Relaxed structures from a DFT study of these cases:
- Zn on In's site with added H near the interface of amorphous Al2O3 on bixbyite In2O3(001)
- Zn on In's site near the interface of amorphous Al2O3 on bixbyite In2O3(001)

They can include metastable forms and reference structures, such as a clean host or a free molecule. Learned potentials proposed many of the starting structures, and made any amorphous part.

A periodic cell (Al44In48O138), relaxed in r2SCAN:
230
Lattice="10.1571 0 0 0 10.1571 0 0 0 26.5713" pbc="T T T"
O 6.492 4.029 0.12
O 1.965 4.519 0.253
O 3.884 9.476 0.34
In 2.682 7.771 0.94
In 7.88 2.695 1.109
In 0.09 4.962 1.07
In 7.606 7.757 1.131
In 0.217 9.834 1.055
In 5.295 0.576 1.242
In 2.71 2.792 1.224
In 5.351 5.436 1.248
O 9.319 1.243 2.085
O 1.203 6.44 2.13
O 6.314 9.098 2.125
O 4.204 4.037 2.222
O 4.01 6.795 2.325
O 1.724 9.171 2.402
O 3.665 1.342 2.538
O 8.744 4.138 2.472
O 6.797 6.341 2.515
O 9.078 8.661 2.458
O 6.508 1.743 2.618
O 1.373 3.637 2.669
In 7.83 0.123 3.317
In 2.659 5.248 3.308
In 0.484 7.764 3.642
In 9.98 2.676 3.675
In 5.522 7.763 3.662
In 4.919 2.68 3.758
In 2.666 0.157 3.983
In 7.794 5.227 4.053
O 4.005 8.725 4.75
O 1.351 1.705 4.825
O 6.446 3.681 4.821
O 9.108 6.813 4.794
O 6.793 9.193 4.847
O 8.745 1.272 4.861
O 3.659 4.141 4.9
O 1.732 6.359 4.873
O 6.321 6.44 5.229
O 1.252 9.112 5.201
O 4.1 1.336 5.271
O 9.21 4.033 5.252
In 0.156 0.497 6.218
In 2.687 2.707 6.221
In 7.779 2.697 6.225
In 5.222 4.901 6.236
In 0.16 5.588 6.217
In 2.674 7.779 6.211
In 7.757 7.78 6.205
In 5.23 9.966 6.203
O 6.339 1.363 7.176
O 1.269 4.049 7.2
O 4.1 6.441 7.192
O 9.186 9.12 7.171
O 8.732 6.36 7.547
O 3.642 9.208 7.538
O 1.719 1.282 7.577
O 9.118 1.728 7.636
O 6.801 4.126 7.553
O 1.339 6.819 7.643
O 6.412 8.751 7.618
O 4.026 3.664 7.668
In 7.755 0.166 8.4
In 2.684 5.244 8.431
In 4.864 7.795 8.749
In 0.501 2.703 8.76
In 5.572 2.704 8.773
In 9.95 7.785 8.758
In 2.679 0.166 9.103
In 7.77 5.248 9.088
O 6.417 6.827 9.831
O 6.792 1.281 9.939
O 4.015 1.734 9.924
O 9.116 3.663 9.862
O 1.329 8.759 9.884
O 8.723 9.214 9.932
O 1.715 4.128 9.98
O 3.634 6.384 9.96
O 6.369 4.066 10.3
O 9.194 6.436 10.327
O 4.089 9.153 10.313
O 1.251 1.363 10.353
In 5.193 0.534 11.326
In 2.68 2.681 11.344
In 7.785 2.712 11.277
In 0.139 4.878 11.299
In 5.25 5.608 11.277
In 2.682 7.822 11.298
In 7.727 7.795 11.277
In 0.12 9.997 11.305
O 4.14 4.035 12.164
O 6.282 9.134 12.231
O 1.233 6.43 12.334
O 9.177 1.371 12.374
O 6.421 1.816 12.634
O 8.752 4.12 12.635
O 6.802 6.368 12.603
O 9.095 8.768 12.641
O 1.355 3.648 12.748
O 4.028 6.876 12.68
O 1.682 9.19 12.661
O 3.623 1.303 12.841
In 7.672 0.132 13.432
In 2.733 5.271 13.374
In 0.4 7.738 13.799
In 4.923 2.738 13.857
In 9.99 2.729 13.918
In 5.515 7.747 13.929
In 7.87 5.312 14.148
In 2.566 0.062 14.282
O 3.816 4.248 14.807
O 8.918 6.985 14.872
O 6.98 8.962 14.887
O 4.159 9.036 15.001
O 1.066 1.412 15.079
O 6.718 3.571 15.084
O 8.683 1.126 15.2
O 5.803 1.237 15.201
O 2.133 6.29 15.236
O 9.341 4.168 15.333
O 6.103 6.147 15.252
O 1.108 8.903 15.444
Al 7.253 2 15.784
Al 8.003 8.076 15.951
Al 4.782 0.131 16.089
Al 10.139 0.176 16.093
O 3.348 1.162 16.264
Al 6.033 4.741 16.256
Al 3.058 4.932 16.277
O 1.603 3.871 16.414
Al 1.92 2.091 16.723
Al 0.058 4.778 16.718
Al 1.68 7.314 16.657
O 9.14 9.065 16.926
O 4.635 4.091 17.115
O 0.121 6.51 17.197
O 7.47 4.873 17.389
O 7.069 7.599 17.358
O 0.634 1.08 17.53
O 7.307 2.057 17.551
O 2.864 6.128 17.628
O 5.583 9.89 17.582
O 1.472 8.508 18.02
O 9.77 3.937 18.315
Al 8.007 3.468 18.409
Al 7.598 6.316 18.4
Al 9.875 8.13 18.359
O 2.456 2.775 18.465
Al 4.177 3.197 18.554
Al 5.862 8.292 18.575
Al 6.521 0.807 18.711
O 4.15 7.997 18.979
Al 0.765 0.702 19.268
O 5.021 1.811 19.374
Al 1.101 3.586 19.351
Al 3.378 6.225 19.386
O 6.213 6.588 19.396
O 8.909 6.948 19.448
Al 2.605 8.715 19.351
O 6.826 9.401 19.599
O 9.751 9.53 19.609
O 6.939 3.906 19.716
O 4.292 4.564 19.652
O 2.466 0.268 19.761
O 7.728 1.442 20.032
O 0.31 2.188 20.165
O 1.886 4.867 20.264
O 2.114 7.318 20.291
Al 5.951 5.31 20.593
Al 8.245 9.83 20.657
Al 3.943 1.013 20.767
Al 6.499 2.562 20.909
O 4.3 6.264 21.211
Al 8.576 6.78 21.251
Al 3.697 4.243 21.416
O 3.111 2.477 21.508
Al 9.274 2.266 21.557
Al 1.669 6.165 21.633
O 5.549 1.22 21.728
O 7.317 5.674 21.732
O 5.456 3.942 21.783
O 7.908 8.368 21.796
O 3.75 9.496 21.768
O 9.179 0.536 22.013
O 10.06 6.116 21.999
O 7.769 2.946 22.1
Al 4.001 7.721 22.19
O 0.16 3.389 22.499
O 2.511 4.677 22.701
Al 1.84 2.857 22.811
O 1.503 0.973 22.937
O 2.408 7.354 22.855
Al 6.947 4.235 23.079
Al 2.946 10.155 23.196
Al 6.955 8.293 23.338
Al 0.016 0.079 23.394
Al 9.964 4.953 23.398
Al 5.745 1.187 23.473
O 5.231 7.741 23.485
O 0.12 8.574 23.947
O 6.914 10.021 23.975
O 4.122 0.922 24.117
O 6.177 2.731 24.16
O 8.441 4.668 24.165
O 6.133 5.392 24.163
O 7.96 7.373 24.432
Al 1.766 7.708 24.532
O 1.672 3.148 24.594
O 0.862 5.877 24.556
O 2.506 9.355 24.651
O 9.504 1.058 24.776
Al 4.842 6.363 24.883
Al 2.34 4.87 25.135
O 4.122 4.59 25.305
Al 7.499 5.793 25.257
Al 7.938 0.355 25.37
O 3.146 6.815 25.438
Al 9.46 7.771 25.387
Al 0.481 2.254 25.567
Al 5.283 3.274 25.571
Al 3.242 0.477 25.743
O 6.032 6.738 26.282
O 0.888 8.076 26.318
O 8.622 9.149 26.3
O 4.233 2.012 26.427
O 1.605 1.173 26.522
O 6.955 1.175 26.513
O 8.801 6.34 26.538
O 9.6 3.227 26.551
